Relaxed point defects in MgZn4Se5 (I-4)

Each is one defect in a periodic cell, named by the atoms that it adds and removes. Nearby atoms may have rearranged, and its site needn't be the most stable one. Unless it was free, the lattice is the bulk crystal's, which may come from another functional.

One Se vacancy (Mg5Se24Zn20, charge +2), relaxed in r2SCAN+rVV10:
49
Lattice="0 9.0063 -5.7032 9.0063 0 -5.7032 -4.5031 -4.5031 -8.5548" pbc="T T T"
Zn 1.774 3.547 -17.093
Se 4.494 -0.008 -15.732
Se 2.6 5.417 -15.706
Se 0.928 1.827 -15.615
Zn 2.749 0.876 -14.316
Zn -0.891 2.731 -14.263
Mg 4.482 4.489 -14.294
Se 1.806 -0.908 -12.923
Se -1.842 0.964 -12.879
Se 5.474 -2.604 -12.752
Se 3.551 2.627 -12.789
Se 0.002 4.503 -12.83
Se 5.408 6.294 -12.741
Zn 5.643 2.214 -11.774
Zn 3.381 -2.198 -11.739
Mg -0.044 -0.034 -11.398
Zn -3.615 1.783 -11.44
Zn 1.803 3.671 -11.412
Zn -1.785 5.325 -11.39
Zn 7.265 5.406 -11.368
Zn 3.624 7.271 -11.376
Se 2.668 5.464 -10.051
Se 0.929 1.87 -10
Se -2.679 3.547 -10.031
Se 6.376 3.579 -9.998
Se -0.977 -1.853 -9.916
Se 8.08 7.194 -9.939
Mg -4.439 -4.477 -8.552
Zn 0.822 -2.715 -8.561
Zn -2.766 -0.859 -8.596
Zn 8.177 2.69 -8.599
Zn -0.882 2.753 -8.605
Mg 4.486 4.526 -8.575
Zn 0.925 6.263 -8.558
Zn 6.719 -1.122 -8.184
Zn 2.286 1.116 -8.229
Se 1.862 -0.958 -7.194
Se -1.775 0.914 -7.224
Se 7.163 0.966 -7.17
Se 1.86 8.063 -7.199
Se 3.579 2.694 -7.058
Se -0.002 4.5 -7.138
Mg 0.02 -0.018 -5.667
Zn 5.365 1.747 -5.693
Zn 1.773 3.667 -5.674
Se 4.52 -0.003 -4.253
Se 0.975 1.847 -4.252
Se -0.925 -1.893 -4.245
Zn 2.724 0.884 -2.846

One Se vacancy (Mg5Se24Zn20, charge -2), relaxed in r2SCAN+rVV10:
49
Lattice="0 9.0063 -5.7032 9.0063 0 -5.7032 -4.5031 -4.5031 -8.5548" pbc="T T T"
Zn 1.759 3.593 -17.093
Se 2.662 5.348 -15.67
Se 4.522 0.048 -15.647
Se 0.939 1.81 -15.605
Zn -0.892 2.713 -14.251
Mg 4.514 -4.352 -14.153
Zn 2.739 0.934 -14.141
Mg 4.503 4.446 -14.106
Se 5.482 6.534 -12.973
Se 1.777 -0.96 -12.921
Se -1.884 0.882 -12.944
Se -0.037 4.469 -12.774
Se 5.301 -2.48 -12.573
Se 3.71 2.525 -12.559
Zn 7.176 5.504 -11.518
Zn 3.665 7.195 -11.483
Mg -0.037 -0.009 -11.42
Zn -3.612 1.788 -11.433
Zn 1.81 3.541 -11.389
Zn -1.831 5.479 -11.377
Zn 3.367 -1.398 -10.965
Zn 5.639 1.326 -10.866
Se 6.376 3.655 -10.085
Se -2.687 3.59 -10.038
Se 2.692 5.439 -10.037
Se -0.951 -1.868 -9.886
Se 0.923 1.806 -9.932
Se 8.071 7.198 -9.948
Zn 2.869 0.247 -9.241
Zn 6.197 -0.295 -9.12
Zn -0.895 2.727 -8.598
Zn 8.097 2.823 -8.557
Zn 0.91 6.301 -8.575
Zn 0.903 -2.794 -8.512
Zn -2.727 -0.894 -8.464
Mg 4.507 4.417 -8.53
Se 3.52 2.434 -7.283
Se 1.874 -0.967 -7.218
Se -1.825 0.971 -7.173
Se 7.216 0.995 -7.182
Se 0.01 4.509 -7.161
Se 1.824 8.107 -7.134
Mg 0.047 -0.008 -5.76
Zn 5.351 1.801 -5.811
Zn 1.845 3.5 -5.829
Se 4.503 -0.003 -4.295
Se -0.901 -1.805 -4.224
Se 0.933 1.862 -4.231
Zn 2.723 0.891 -2.854

One Mg vacancy (Mg4Se25Zn20, charge -2), relaxed in r2SCAN+rVV10:
49
Lattice="0 9.0063 -5.7032 9.0063 0 -5.7032 -4.5031 -4.5031 -8.5548" pbc="T T T"
Zn 1.862 3.56 -17.185
Se 2.653 5.441 -15.751
Se 4.508 -0.001 -15.698
Se 0.933 1.868 -15.639
Zn -0.984 2.766 -14.357
Zn 2.722 0.881 -14.274
Mg 4.509 4.514 -14.276
Se 5.378 -2.788 -12.884
Se 1.851 -0.934 -12.888
Se -1.848 0.948 -12.896
Se 3.564 2.661 -12.781
Se -0.02 4.5 -12.842
Se 5.446 6.357 -12.786
Zn 3.697 -1.825 -11.483
Zn -3.704 1.808 -11.48
Zn -1.86 5.459 -11.451
Mg -0.015 -0.016 -11.422
Zn 5.407 1.785 -11.404
Zn 1.759 3.629 -11.413
Zn 3.629 7.234 -11.401
Zn 7.271 5.484 -11.336
Se -2.656 3.566 -10.053
Se 4.515 -0.014 -9.989
Se 6.368 3.58 -10.036
Se 2.649 5.447 -10.023
Se 8.142 7.297 -10.04
Se -0.949 -1.851 -9.932
Se 0.933 1.846 -9.934
Zn 0.886 -2.734 -8.575
Zn 2.737 0.893 -8.56
Zn -0.906 2.743 -8.558
Mg 4.512 4.503 -8.554
Zn -2.777 -0.978 -8.494
Zn 6.335 -0.798 -8.488
Zn 8.064 2.64 -8.491
Zn 0.934 6.375 -8.491
Se 1.844 -0.932 -7.183
Se -1.85 0.927 -7.193
Se 7.305 0.87 -7.072
Se 3.58 2.647 -7.068
Se 0.001 4.511 -7.131
Se 1.706 8.152 -7.087
Zn 5.497 1.732 -5.774
Mg -0.011 0 -5.682
Zn 1.767 3.602 -5.688
Se 4.511 0.008 -4.278
Se -0.94 -1.855 -4.216
Se 0.936 1.845 -4.209
Zn 2.7 0.796 -2.799

One Mg vacancy (Mg4Se25Zn20, charge -1, atomic moments summing to 0.7 μB), relaxed in r2SCAN+rVV10:
49
Lattice="0 9.0063 -5.7032 9.0063 0 -5.7032 -4.5031 -4.5031 -8.5548" pbc="T T T"
Zn 1.867 3.55 -17.153
Se 2.655 5.444 -15.752
Se 4.504 0.024 -15.7
Se 0.914 1.874 -15.618
Zn 2.719 0.889 -14.262
Zn -0.976 2.778 -14.304
Mg 4.506 4.507 -14.274
Se 5.357 -2.799 -12.924
Se 1.861 -0.935 -12.884
Se -1.851 0.947 -12.901
Se 3.559 2.663 -12.768
Se -0.02 4.523 -12.842
Se 5.445 6.345 -12.771
Zn 3.708 -1.833 -11.475
Zn -3.688 1.822 -11.482
Zn -1.876 5.463 -11.471
Mg -0.009 -0.005 -11.416
Zn 5.41 1.786 -11.402
Zn 1.753 3.634 -11.406
Zn 3.621 7.229 -11.398
Zn 7.269 5.463 -11.337
Se -2.656 3.574 -10.065
Se 4.521 -0.016 -9.989
Se 6.377 3.566 -10.012
Se 2.649 5.448 -10.012
Se 8.127 7.294 -10.049
Se -0.953 -1.841 -9.937
Se 0.938 1.853 -9.929
Zn 0.888 -2.721 -8.585
Zn 2.736 0.886 -8.561
Zn -0.909 2.742 -8.564
Zn -2.77 -0.968 -8.493
Zn 6.324 -0.846 -8.505
Zn 8.12 2.668 -8.499
Mg 4.514 4.503 -8.539
Zn 0.901 6.358 -8.516
Se 1.851 -0.934 -7.186
Se -1.857 0.933 -7.198
Se 7.269 0.877 -7.11
Se 3.607 2.625 -7.066
Se 0.008 4.504 -7.133
Se 1.716 8.14 -7.117
Mg -0.01 0.003 -5.698
Zn 5.477 1.722 -5.708
Zn 1.789 3.603 -5.702
Se 4.512 -0.014 -4.256
Se -0.953 -1.856 -4.24
Se 0.949 1.85 -4.227
Zn 2.698 0.825 -2.803

One Zn vacancy (Mg5Se25Zn19, charge -2), relaxed in r2SCAN+rVV10:
49
Lattice="0 9.0063 -5.7032 9.0063 0 -5.7032 -4.5031 -4.5031 -8.5548" pbc="T T T"
Zn 1.785 3.6 -17.114
Se 2.653 5.428 -15.731
Se 4.58 -0.041 -15.622
Se 0.925 1.847 -15.628
Zn 2.785 0.856 -14.319
Mg 4.499 4.465 -14.266
Zn -0.906 2.732 -14.244
Se 1.843 -0.929 -12.88
Se -1.848 0.939 -12.861
Se 5.488 -2.549 -12.835
Se 3.56 2.637 -12.766
Se -0.007 4.516 -12.827
Se 5.437 6.347 -12.795
Zn 3.674 -1.848 -11.465
Zn 5.492 1.743 -11.477
Zn -3.668 1.72 -11.351
Zn 1.757 3.589 -11.41
Zn -1.891 5.408 -11.448
Zn 7.232 5.411 -11.392
Zn 3.591 7.229 -11.437
Mg -0.027 -0.082 -11.348
Se 4.501 -0.002 -9.997
Se -2.648 3.559 -10.033
Se 6.346 3.574 -10.044
Se 2.649 5.438 -10.038
Se -1.031 -1.812 -9.854
Se 0.914 1.847 -9.915
Se 8.083 7.185 -9.946
Zn 0.817 -2.696 -8.642
Zn 6.288 -0.879 -8.571
Zn 2.72 0.88 -8.57
Mg 4.502 4.499 -8.558
Zn 0.881 6.302 -8.561
Mg -4.458 -4.409 -8.505
Zn -0.941 2.669 -8.475
Zn 8.149 2.82 -8.527
Se -1.891 0.851 -7.269
Se 1.827 -0.935 -7.191
Se 7.173 0.949 -7.194
Se 1.846 8.084 -7.188
Se 3.556 2.651 -7.073
Se 0.006 4.513 -7.127
Mg -0.078 0.043 -5.755
Zn 5.418 1.783 -5.707
Zn 1.766 3.608 -5.663
Se 4.498 -0.011 -4.291
Se -0.939 -1.853 -4.239
Se 0.934 1.828 -4.222
Zn 2.782 0.973 -2.794

One Zn vacancy (Mg5Se25Zn19, charge -1, atomic moments summing to 0.7 μB), relaxed in r2SCAN+rVV10:
49
Lattice="0 9.0063 -5.7032 9.0063 0 -5.7032 -4.5031 -4.5031 -8.5548" pbc="T T T"
Zn 1.781 3.602 -17.097
Se 4.539 -0.031 -15.667
Se 2.635 5.438 -15.723
Se 0.962 1.829 -15.616
Zn -0.884 2.73 -14.25
Mg 4.496 4.487 -14.253
Zn 2.78 0.857 -14.241
Se 1.848 -0.943 -12.868
Se -1.833 0.934 -12.88
Se 5.481 -2.553 -12.848
Se 3.569 2.65 -12.75
Se -0.011 4.519 -12.832
Se 5.435 6.36 -12.776
Zn 3.677 -1.853 -11.453
Zn 5.502 1.737 -11.462
Mg -0.019 -0.062 -11.351
Zn -3.602 1.74 -11.367
Zn 1.753 3.598 -11.396
Zn -1.865 5.437 -11.44
Zn 7.237 5.418 -11.391
Zn 3.576 7.242 -11.43
Se 4.502 -0.003 -9.999
Se -2.652 3.584 -10.039
Se 6.356 3.575 -10.041
Se 2.654 5.441 -10.04
Se -1.046 -1.813 -9.88
Se 0.914 1.855 -9.913
Se 8.089 7.167 -9.908
Zn 0.81 -2.694 -8.622
Zn 6.283 -0.884 -8.568
Zn 2.721 0.884 -8.57
Zn 8.14 2.756 -8.551
Mg 4.502 4.494 -8.553
Zn 0.886 6.299 -8.568
Mg -4.454 -4.438 -8.505
Zn -0.937 2.676 -8.476
Se -1.936 0.844 -7.321
Se 1.814 -0.928 -7.199
Se 7.174 0.932 -7.183
Se 1.86 8.07 -7.189
Se 3.559 2.647 -7.071
Se 0.002 4.516 -7.132
Mg -0.104 0.046 -5.785
Zn 5.416 1.78 -5.71
Zn 1.765 3.605 -5.675
Se 4.502 -0.008 -4.282
Se -0.936 -1.836 -4.241
Se 0.927 1.817 -4.245
Zn 2.757 0.955 -2.806

One interstitial Se atom (Mg5Se26Zn20, charge -2), loosely relaxed in r2SCAN+rVV10:
51
Lattice="0 9.0063 -5.7032 9.0063 0 -5.7032 -4.5031 -4.5031 -8.5548" pbc="T T T"
Zn 1.783 3.646 -17.148
Se 4.549 -0.142 -15.697
Se 1.153 1.794 -15.658
Se 2.666 5.449 -15.723
Mg 4.532 4.512 -14.264
Zn 2.862 0.826 -14.236
Zn -0.525 2.59 -14.11
Se 5.286 -2.773 -12.949
Se 1.819 -0.842 -12.773
Se -1.737 0.947 -12.796
Se 3.602 2.662 -12.76
Se 0.144 4.467 -12.789
Se 5.438 6.397 -12.808
Zn -1.972 5.083 -11.685
Zn -3.663 1.653 -11.461
Zn 3.632 -1.798 -11.428
Zn 5.421 1.763 -11.404
Zn 7.191 5.393 -11.418
Zn 3.627 7.292 -11.429
Zn 1.867 3.65 -11.302
Mg -0.022 -0.028 -11.25
Se -1.214 6.816 -10.32
Se -2.736 3.418 -10.063
Se 4.516 -0.015 -9.978
Se 6.413 3.532 -10.046
Se 2.683 5.537 -9.998
Se 8.069 7.17 -9.983
Se -0.951 -1.937 -9.872
Se 0.951 1.882 -9.87
Zn 0.78 6.544 -8.68
Zn 6.442 -0.843 -8.591
Zn 8.164 2.475 -8.556
Mg 4.588 4.556 -8.612
Zn 0.916 -2.709 -8.504
Zn -2.681 -0.934 -8.487
Zn 2.756 0.916 -8.508
Zn -0.914 2.75 -8.533
Se -0.087 4.685 -7.285
Se 3.52 2.809 -7.156
Se 1.809 -0.872 -7.131
Se -1.799 0.92 -7.142
Se 6.71 1.083 -6.917
Se 2.209 7.839 -6.861
Zn 1.784 3.976 -5.935
Mg -0.006 0.036 -5.474
Zn 5.082 1.949 -5.481
Se 1.094 2.258 -4.516
Se 4.366 0.025 -4.157
Se -0.003 -0.032 -2.876
Zn 2.454 0.793 -2.753
Mg -0.077 -0.084 -0.304

One interstitial Se atom (Mg5Se26Zn20, charge -1, atomic moments summing to 0.7 μB), loosely relaxed in r2SCAN+rVV10:
51
Lattice="0 9.0063 -5.7032 9.0063 0 -5.7032 -4.5031 -4.5031 -8.5548" pbc="T T T"
Zn 1.806 3.66 -17.155
Se 4.545 -0.045 -15.7
Se 1.087 1.833 -15.672
Se 2.617 5.474 -15.724
Se -2.037 4.198 -14.89
Zn 2.827 0.87 -14.262
Mg 4.496 4.51 -14.307
Zn -0.52 2.623 -14.088
Se 5.166 -2.672 -12.926
Se 1.788 -0.882 -12.925
Se -1.819 0.972 -12.905
Se 3.623 2.651 -12.79
Se 5.349 6.371 -12.783
Se 0.221 4.507 -12.659
Zn -2.029 5.15 -11.784
Zn -3.659 1.731 -11.476
Zn 3.523 -1.744 -11.435
Mg 0.018 0.102 -11.413
Zn 5.411 1.748 -11.408
Zn 7.144 5.43 -11.427
Zn 3.56 7.278 -11.371
Zn 1.976 3.614 -11.268
Se -2.715 3.479 -10.093
Se 6.322 3.585 -10.062
Se 4.385 0.023 -9.992
Se 8.068 7.188 -10.017
Se -0.856 -1.675 -9.899
Se 0.935 1.896 -9.884
Se 2.709 5.478 -9.945
Zn 0.537 6.02 -8.936
Zn 6.188 -0.941 -8.646
Zn 8.094 2.714 -8.599
Zn 0.87 -2.687 -8.49
Zn -2.699 -0.919 -8.491
Zn 2.657 0.89 -8.483
Zn -0.983 2.629 -8.543
Mg 4.539 4.5 -8.516
Se 6.959 0.973 -7.268
Se -0.134 4.503 -7.205
Se 1.773 -0.886 -7.074
Se -1.794 0.863 -7.07
Se 3.509 2.7 -7.084
Zn 1.739 3.791 -5.822
Zn 5.316 1.814 -5.705
Mg 0.014 -0.046 -5.357
Se -1.376 -2.101 -4.56
Se 0.977 2.127 -4.307
Se 4.467 0.047 -4.236
Se 0.743 -0.696 -2.772
Zn 2.708 1.003 -2.789
Mg -0.059 -0.076 -0.313

One interstitial Mg atom (Mg6Se25Zn20, charge +2), relaxed in r2SCAN+rVV10:
51
Lattice="0 9.0063 -5.7032 9.0063 0 -5.7032 -4.5031 -4.5031 -8.5548" pbc="T T T"
Zn 1.717 3.593 -17.08
Se 2.629 5.434 -15.786
Se 4.503 -0.021 -15.738
Se 0.914 1.825 -15.625
Zn 2.695 0.889 -14.262
Zn -0.918 2.748 -14.306
Mg 4.418 4.477 -14.283
Mg -4.456 4.437 -14.222
Se 1.838 -0.939 -12.916
Se -1.902 0.918 -12.895
Se -0.006 4.472 -12.853
Se 5.296 6.394 -12.858
Se 5.432 -2.677 -12.792
Se 3.549 2.632 -12.788
Zn 7.018 5.476 -11.581
Zn 3.596 -1.796 -11.452
Zn 5.377 1.732 -11.466
Zn -1.736 5.452 -11.453
Mg 0.007 -0.015 -11.407
Zn 1.762 3.592 -11.414
Zn 3.509 7.244 -11.403
Zn -3.497 1.96 -11.228
Se 6.418 3.547 -10.064
Se 4.496 -0.02 -10.028
Se -2.586 3.694 -9.951
Se 2.648 5.412 -10.047
Se -0.933 -1.851 -9.935
Se 0.914 1.852 -9.933
Se 8.066 7.067 -9.899
Zn 0.888 -2.756 -8.571
Zn -2.709 -0.949 -8.559
Zn 6.264 -0.93 -8.641
Zn 2.692 0.826 -8.621
Mg 4.527 4.523 -8.603
Zn 0.92 6.286 -8.578
Zn -0.875 2.676 -8.52
Zn 8.024 2.502 -8.394
Se 1.804 -0.937 -7.213
Se -1.875 0.909 -7.209
Se 3.691 2.568 -7.195
Se 1.84 8.075 -7.217
Se 7.128 0.774 -7.103
Se 0.014 4.501 -7.078
Zn 2.005 3.497 -5.87
Mg -0.027 -0.005 -5.733
Zn 5.41 1.741 -5.66
Se 4.471 -0.027 -4.283
Mg 0.002 4.494 -4.29
Se -0.908 -1.847 -4.224
Se 0.926 1.894 -4.242
Zn 2.747 0.909 -2.831

One interstitial Mg atom (Mg6Se25Zn20, charge +1, atomic moments summing to 0.6 μB), relaxed in r2SCAN+rVV10:
51
Lattice="0 9.0063 -5.7032 9.0063 0 -5.7032 -4.5031 -4.5031 -8.5548" pbc="T T T"
Zn 1.722 3.585 -17.104
Se 2.607 5.428 -15.801
Se 4.502 -0.029 -15.735
Se 0.911 1.819 -15.635
Zn 2.698 0.866 -14.28
Zn -0.912 2.719 -14.291
Mg 4.395 4.461 -14.3
Mg -4.446 4.403 -14.193
Se 1.827 -0.956 -12.922
Se -1.908 0.909 -12.889
Se -0.006 4.475 -12.85
Se 5.207 6.401 -12.907
Se 5.436 -2.683 -12.786
Se 3.532 2.621 -12.795
Zn 6.987 5.526 -11.631
Zn 3.591 -1.802 -11.455
Zn 5.38 1.765 -11.469
Mg -0.005 -0.015 -11.415
Zn 1.758 3.59 -11.41
Zn -1.72 5.471 -11.435
Zn 3.483 7.259 -11.41
Zn -3.474 2.008 -11.178
Se 4.503 -0.017 -10.057
Se 6.444 3.566 -10.09
Se 2.639 5.415 -10.051
Se -0.93 -1.851 -9.928
Se 0.914 1.843 -9.933
Se -2.542 3.757 -9.891
Se 8.068 7.05 -9.887
Zn 0.889 -2.755 -8.562
Zn -2.719 -0.948 -8.562
Zn 6.249 -0.945 -8.647
Zn 2.712 0.821 -8.639
Mg 4.555 4.522 -8.642
Zn 0.917 6.282 -8.56
Zn -0.853 2.695 -8.488
Zn 7.981 2.459 -8.354
Se 3.758 2.546 -7.254
Se 1.778 -0.916 -7.216
Se -1.879 0.911 -7.209
Se 1.854 8.073 -7.203
Se 7.12 0.687 -7.055
Se 0.039 4.509 -7.054
Zn 2.059 3.479 -5.912
Mg -0.023 0.044 -5.717
Zn 5.408 1.708 -5.665
Se 4.445 -0.029 -4.271
Mg 0.007 4.496 -4.272
Se -0.889 -1.816 -4.224
Se 0.93 1.924 -4.234
Zn 2.726 0.922 -2.827

One interstitial Zn atom (Mg5Se25Zn21, charge +2), relaxed in r2SCAN+rVV10:
51
Lattice="0 9.0063 -5.7032 9.0063 0 -5.7032 -4.5031 -4.5031 -8.5548" pbc="T T T"
Mg 4.48 4.511 -19.763
Zn 1.769 3.593 -17.063
Se 4.495 0.007 -15.664
Se 2.649 5.423 -15.733
Se 0.911 1.825 -15.622
Zn 2.714 0.901 -14.245
Mg 4.482 4.489 -14.243
Zn -0.786 2.635 -14.129
Se 1.863 -0.939 -12.879
Se -1.877 0.905 -12.845
Se 3.552 2.645 -12.772
Se 0.012 4.504 -12.823
Se 5.44 6.322 -12.753
Se 5.446 -2.598 -12.729
Zn -1.839 5.274 -11.488
Zn 3.584 -1.783 -11.363
Mg 0.013 -0.019 -11.389
Zn -3.627 1.783 -11.374
Zn 5.384 1.775 -11.429
Zn 1.784 3.575 -11.389
Zn 7.224 5.396 -11.374
Zn 3.592 7.19 -11.425
Se 6.322 3.562 -10.054
Se 4.489 0.016 -9.989
Se -2.664 3.572 -10.018
Se 2.664 5.412 -10.037
Se -0.942 -1.852 -9.904
Se 0.932 1.837 -9.92
Se 8.04 7.12 -9.872
Zn 0.901 -2.739 -8.576
Zn -2.734 -0.892 -8.561
Zn 2.703 0.866 -8.564
Zn -0.899 2.694 -8.585
Zn 8.062 2.85 -8.569
Zn 6.144 -0.941 -8.539
Mg 4.497 4.474 -8.545
Zn 0.938 6.14 -8.545
Se 1.87 -0.969 -7.209
Se -1.886 0.946 -7.212
Se 7.175 0.936 -7.163
Se 3.567 2.608 -7.07
Se -0.034 4.46 -7.113
Se 1.81 8.061 -7.142
Mg -0.014 -0.02 -5.868
Zn 1.828 3.685 -5.788
Zn 5.278 1.817 -5.561
Se 4.503 -0.065 -4.273
Se -0.93 -1.839 -4.213
Se 0.922 1.801 -4.219
Zn -0.018 -0.021 -2.827
Zn 2.834 0.901 -2.821

Se in place of one Mg atom (Mg4Se26Zn20, charge +2), relaxed in r2SCAN+rVV10:
50
Lattice="0 9.0063 -5.7032 9.0063 0 -5.7032 -4.5031 -4.5031 -8.5548" pbc="T T T"
Zn 1.722 3.675 -17.056
Se 4.484 0.033 -15.702
Se 2.675 5.448 -15.727
Se 0.943 1.857 -15.644
Zn 2.731 0.937 -14.236
Zn -0.842 2.706 -14.213
Mg 4.499 4.491 -14.233
Se 1.865 -0.916 -12.904
Se -1.836 0.924 -12.91
Se 5.464 -2.607 -12.763
Se 0.022 4.505 -12.845
Se 3.555 2.668 -12.745
Se 5.423 6.346 -12.745
Zn 7.198 5.324 -11.459
Zn 3.542 -1.748 -11.369
Mg 0.019 0.011 -11.411
Zn -3.507 1.77 -11.383
Zn 5.392 1.781 -11.425
Zn 1.772 3.611 -11.367
Zn -1.715 5.334 -11.383
Zn 3.567 7.221 -11.416
Se 8.998 8.994 -11.405
Se 4.524 -0.001 -9.982
Se -2.657 3.575 -10.025
Se 6.345 3.558 -10.015
Se 2.643 5.459 -10.005
Se -0.925 -1.836 -9.924
Se 0.941 1.846 -9.92
Se 8.049 7.11 -9.887
Zn 0.907 -2.717 -8.563
Zn 6.246 -0.993 -8.579
Zn -2.701 -0.824 -8.63
Zn 2.719 0.88 -8.564
Zn -0.892 2.69 -8.572
Zn 8.172 2.785 -8.612
Zn 0.809 6.196 -8.6
Mg 4.489 4.496 -8.544
Se 1.849 -0.937 -7.202
Se -1.862 0.927 -7.18
Se 7.106 0.96 -7.233
Se 1.864 8.054 -7.23
Se 3.584 2.625 -7.085
Se -0.006 4.464 -7.122
Mg 0.003 -0.01 -5.735
Zn 1.801 3.591 -5.721
Zn 5.347 1.806 -5.633
Se -0.96 -1.849 -4.25
Se 4.479 -0.019 -4.27
Se 0.939 1.841 -4.248
Zn 2.74 0.989 -2.881

Se in place of one Mg atom (Mg4Se26Zn20, charge -2), relaxed in r2SCAN+rVV10:
50
Lattice="0 9.0063 -5.7032 9.0063 0 -5.7032 -4.5031 -4.5031 -8.5548" pbc="T T T"
Zn 1.728 3.503 -17.11
Se 4.466 -0.013 -15.795
Se 0.883 1.755 -15.621
Se 2.493 5.327 -15.635
Zn -0.993 2.724 -14.358
Zn 2.732 0.833 -14.286
Mg 4.467 4.457 -14.312
Se 1.855 -1.001 -12.953
Se 4.675 -3.901 -12.889
Se -1.871 0.934 -12.899
Se 3.564 2.601 -12.805
Se -0.037 4.439 -12.835
Se 5.391 6.312 -12.848
Zn 3.529 -2.168 -11.572
Mg 0.047 0.022 -11.503
Zn -3.702 1.818 -11.503
Zn 7.176 5.351 -11.461
Zn 5.363 1.641 -11.423
Zn 1.787 3.597 -11.436
Zn -1.736 5.408 -11.386
Zn 3.596 7.196 -11.445
Se -0.878 -1.845 -10.076
Se 6.314 3.488 -10.099
Se -2.654 3.559 -10.058
Se 4.382 -0.143 -10.045
Se 0.936 1.848 -9.954
Se 2.66 5.418 -10.047
Se 7.945 7.077 -9.973
Se -0.864 7.132 -9.826
Zn -2.59 -0.689 -8.847
Zn 6.242 -0.846 -8.591
Zn 2.732 0.849 -8.581
Zn 8.031 2.596 -8.571
Zn -0.844 2.868 -8.59
Mg 4.499 4.427 -8.593
Zn 0.784 -2.734 -8.511
Zn 1.022 6.411 -8.472
Se -1.78 1.093 -7.255
Se 1.793 -0.948 -7.183
Se 7.222 0.82 -7.202
Se 3.55 2.606 -7.09
Se 0.063 4.564 -7.136
Se 1.764 8.188 -7.095
Se -3.017 -1.851 -6.834
Zn 5.478 1.691 -5.838
Mg -0.077 -0.038 -5.705
Zn 1.774 3.577 -5.693
Se 4.5 -0.033 -4.33
Se 0.917 1.817 -4.253
Zn 2.699 0.791 -2.881

Se in place of one Mg atom (Mg4Se26Zn20, charge -4), loosely relaxed in r2SCAN+rVV10:
50
Lattice="0 9.0063 -5.7032 9.0063 0 -5.7032 -4.5031 -4.5031 -8.5548" pbc="T T T"
Zn 1.802 3.511 -17.151
Se 4.454 -0.12 -15.667
Se 2.529 5.4 -15.733
Se 0.918 1.771 -15.631
Mg 4.429 4.456 -14.332
Zn 2.692 0.809 -14.245
Zn -0.847 2.715 -14.243
Se 4.544 -3.469 -13.304
Se 1.707 -0.942 -12.871
Se -1.876 0.898 -12.866
Se 3.527 2.621 -12.802
Se -0.055 4.475 -12.771
Se 5.393 6.276 -12.843
Zn -2.42 5.279 -11.937
Zn 3.661 -1.991 -11.646
Zn 5.463 1.678 -11.53
Zn 3.583 7.179 -11.471
Zn -3.712 1.703 -11.417
Zn 1.769 3.638 -11.407
Zn 7.151 5.316 -11.371
Mg -0.081 0.022 -11.33
Se -2.741 3.636 -10.184
Se 4.427 -0.115 -10.117
Se -1.035 -1.875 -9.97
Se 6.25 3.484 -10.036
Se 2.667 5.45 -9.997
Se 0.91 1.909 -9.926
Se 8.003 7.005 -9.941
Se -0.666 7.104 -9.61
Zn 6.337 -0.962 -8.678
Zn -0.866 3.153 -8.656
Zn -3.171 -1.61 -8.584
Zn 2.722 0.809 -8.634
Zn 8 2.598 -8.558
Zn 0.746 -2.757 -8.539
Mg 4.464 4.437 -8.545
Zn 1.107 6.479 -8.253
Se 7.017 0.845 -7.281
Se -1.7 1.442 -7.322
Se 1.785 -0.951 -7.2
Se 3.483 2.594 -7.09
Se 0.105 4.635 -7.022
Se 1.93 8.227 -6.958
Se -2.192 -1.41 -6.468
Zn 5.402 1.744 -5.796
Mg -0.213 -0.074 -5.738
Zn 1.729 3.507 -5.625
Se 4.508 -0.058 -4.337
Se 0.896 1.741 -4.206
Zn 2.751 0.788 -2.857

Se in place of one Mg atom (Mg4Se26Zn20, charge +1, atomic moments summing to 0.7 μB), loosely relaxed in r2SCAN+rVV10:
50
Lattice="0 9.0063 -5.7032 9.0063 0 -5.7032 -4.5031 -4.5031 -8.5548" pbc="T T T"
Zn 1.689 3.659 -17.075
Se 4.48 -0.003 -15.686
Se 2.648 5.439 -15.736
Se 0.954 1.835 -15.645
Zn -0.843 2.709 -14.256
Mg 4.493 4.5 -14.253
Zn 2.735 0.92 -14.235
Se -4.139 4.307 -13.965
Se 1.826 -0.915 -12.91
Se -1.86 0.949 -12.911
Se 3.556 2.671 -12.763
Se -0.01 4.51 -12.843
Se 5.416 6.36 -12.779
Se 5.47 -2.525 -12.694
Zn 7.182 5.339 -11.48
Zn 3.502 -1.729 -11.367
Mg -0.014 0.013 -11.421
Zn -3.562 1.751 -11.37
Zn 5.385 1.781 -11.418
Zn 1.755 3.6 -11.399
Zn -1.738 5.391 -11.367
Zn 3.579 7.228 -11.426
Se 4.499 0.007 -9.981
Se -2.666 3.578 -10.04
Se 6.348 3.563 -10.037
Se 2.653 5.437 -10.047
Se -0.936 -1.846 -9.938
Se 0.926 1.844 -9.929
Se 7.993 7.048 -9.843
Zn 0.89 -2.72 -8.561
Zn -2.703 -0.835 -8.62
Zn 2.713 0.898 -8.556
Zn -0.903 2.708 -8.576
Zn 8.111 2.716 -8.561
Mg 4.492 4.491 -8.564
Zn 0.851 6.216 -8.62
Zn 6.266 -0.897 -8.544
Se 1.953 8.024 -7.31
Se 1.836 -0.931 -7.201
Se -1.859 0.938 -7.185
Se 7.14 0.941 -7.203
Se 3.56 2.65 -7.084
Se -0.005 4.488 -7.144
Mg -0.003 -0.002 -5.722
Zn 5.401 1.789 -5.728
Zn 1.781 3.608 -5.715
Se 4.483 0.008 -4.306
Se -0.948 -1.828 -4.221
Se 0.914 1.863 -4.25
Zn 2.725 0.981 -2.92
